Relaxed surfaces of Pd5Mg4Sb4 (P-43m)

Miller indices refer to the conventional cell with roughly a = 6.3 Å. A slab's termination, or an adsorbate's site, needn't be the most stable one. Unless it was free, the lattice is the bulk crystal's, which may come from another functional.

A (110) slab (8 Mg, 10 Pd and 8 Sb atoms), relaxed in RPBE with the first 13 atoms held:
26
Lattice="6.4715 0 0 0 9.1521 0 0 0 21.2235" pbc="T T F"
Pd 0 2.288 9.448
Mg 1.642 4.576 9.414
Sb 4.826 4.576 9.409
Pd 0 6.864 9.448
Mg 1.642 0 9.482
Sb 4.826 0 9.487
Pd 3.236 0 11.736
Sb 1.646 2.249 11.736
Mg 4.829 2.254 11.736
Pd 0 4.576 11.736
Pd 3.236 4.576 11.736
Sb 1.646 6.903 11.736
Mg 4.829 6.899 11.736
Sb 1.602 2.301 7.089
Sb 1.602 6.851 7.089
Pd 0.019 0 7.324
Pd 3.122 0 7.297
Mg 4.724 2.271 7.31
Pd 3.139 4.576 7.258
Mg 4.724 6.881 7.31
Pd 6.399 2.314 13.826
Pd 6.399 6.838 13.826
Mg 1.466 0 13.851
Mg 1.667 4.576 13.959
Sb 4.843 0 14.1
Sb 4.844 4.576 14.125

A (110) slab (8 Mg, 10 Pd and 8 Sb atoms), relaxed in RPBE with the first 13 atoms held:
26
Lattice="6.4715 0 0 0 9.1521 0 0 0 21.2235" pbc="T T F"
Sb 1.602 2.301 5.839
Sb 1.602 6.851 5.839
Pd 3.122 0 6.047
Pd 3.139 4.576 6.008
Pd 0.019 0 6.074
Mg 4.724 2.271 6.06
Mg 4.724 6.881 6.06
Mg 1.642 0 8.232
Sb 4.826 0 8.237
Pd 0 2.288 8.198
Mg 1.642 4.576 8.164
Sb 4.826 4.576 8.159
Pd 0 6.864 8.198
Mg 4.774 2.239 10.452
Sb 1.637 2.261 10.469
Pd 3.272 4.576 10.474
Sb 1.637 6.891 10.469
Mg 4.774 6.914 10.452
Pd 3.284 0 10.603
Pd 6.374 4.576 10.586
Pd 6.363 2.321 12.55
Pd 6.363 6.831 12.55
Mg 1.406 0 12.568
Mg 1.67 4.576 12.683
Sb 4.852 0 12.909
Sb 4.805 4.576 12.924

A (110) slab (8 Mg, 10 Pd and 8 Sb atoms), relaxed in RPBE with the first 13 atoms held:
26
Lattice="6.4715 0 0 0 9.1521 0 0 0 21.2235" pbc="T T F"
Sb 4.844 4.576 5.848
Sb 4.843 0 5.873
Mg 1.667 4.576 6.014
Mg 1.466 0 6.123
Pd 6.399 2.314 6.148
Pd 6.399 6.838 6.148
Pd 3.236 0 8.237
Sb 1.646 2.249 8.237
Mg 4.829 2.254 8.237
Pd 0 4.576 8.237
Pd 3.236 4.576 8.237
Sb 1.646 6.903 8.237
Mg 4.829 6.899 8.237
Mg 1.599 0 10.418
Sb 4.811 0 10.487
Pd 0.007 2.314 10.526
Pd 0.007 6.839 10.526
Mg 1.617 4.576 10.589
Sb 4.778 4.576 10.663
Pd 0.017 0 12.627
Pd 3.079 0 12.638
Mg 4.706 2.253 12.68
Mg 4.706 6.899 12.68
Pd 3.096 4.576 12.787
Sb 1.581 2.294 12.889
Sb 1.581 6.858 12.889

A (110) slab with H added as an adsorbate (1 H, 8 Mg, 10 Pd and 8 Sb atoms), relaxed in RPBE with the first 13 atoms held:
27
Lattice="6.4715 0 0 0 9.1521 0 0 0 21.2235" pbc="T T F"
Sb 4.844 4.576 5.848
Sb 4.843 0 5.873
Mg 1.667 4.576 6.014
Mg 1.466 0 6.123
Pd 6.399 2.314 6.148
Pd 6.399 6.838 6.148
Pd 3.236 0 8.237
Sb 1.646 2.249 8.237
Mg 4.829 2.254 8.237
Pd 0 4.576 8.237
Pd 3.236 4.576 8.237
Sb 1.646 6.903 8.237
Mg 4.829 6.899 8.237
Mg 1.593 0.002 10.405
Pd 6.471 2.337 10.53
Pd 6.461 6.821 10.521
Sb 4.813 9.139 10.507
Mg 1.657 4.585 10.642
Sb 4.794 4.577 10.606
Pd 0.047 0.039 12.623
Pd 3.111 9.151 12.616
Mg 4.779 2.298 12.742
Sb 1.639 2.339 12.835
Sb 1.584 6.869 12.829
Mg 4.81 6.862 12.831
Pd 3.246 4.552 12.962
H 4.562 5.165 13.851

A (110) slab with H added as an adsorbate (1 H, 8 Mg, 10 Pd and 8 Sb atoms), relaxed in RPBE with the first 13 atoms held:
27
Lattice="6.4715 0 0 0 9.1521 0 0 0 21.2235" pbc="T T F"
Sb 1.602 2.301 5.839
Sb 1.602 6.851 5.839
Pd 3.122 0 6.047
Pd 3.139 4.576 6.008
Pd 0.019 0 6.074
Mg 4.724 2.271 6.06
Mg 4.724 6.881 6.06
Mg 1.642 0 8.232
Sb 4.826 0 8.237
Pd 0 2.288 8.198
Mg 1.642 4.576 8.164
Sb 4.826 4.576 8.159
Pd 0 6.864 8.198
Sb 1.637 6.909 10.443
Sb 1.656 2.254 10.468
Mg 4.785 2.26 10.455
Pd 3.24 4.603 10.479
Pd 0.01 4.567 10.562
Mg 4.86 6.906 10.591
Pd 3.288 9.136 10.57
Pd 6.422 2.291 12.528
Mg 1.554 9.133 12.674
Sb 4.864 4.557 12.825
Mg 1.728 4.687 12.778
Pd 0.076 6.896 12.792
Sb 4.918 9.114 12.827
H 1.384 6.322 13.777
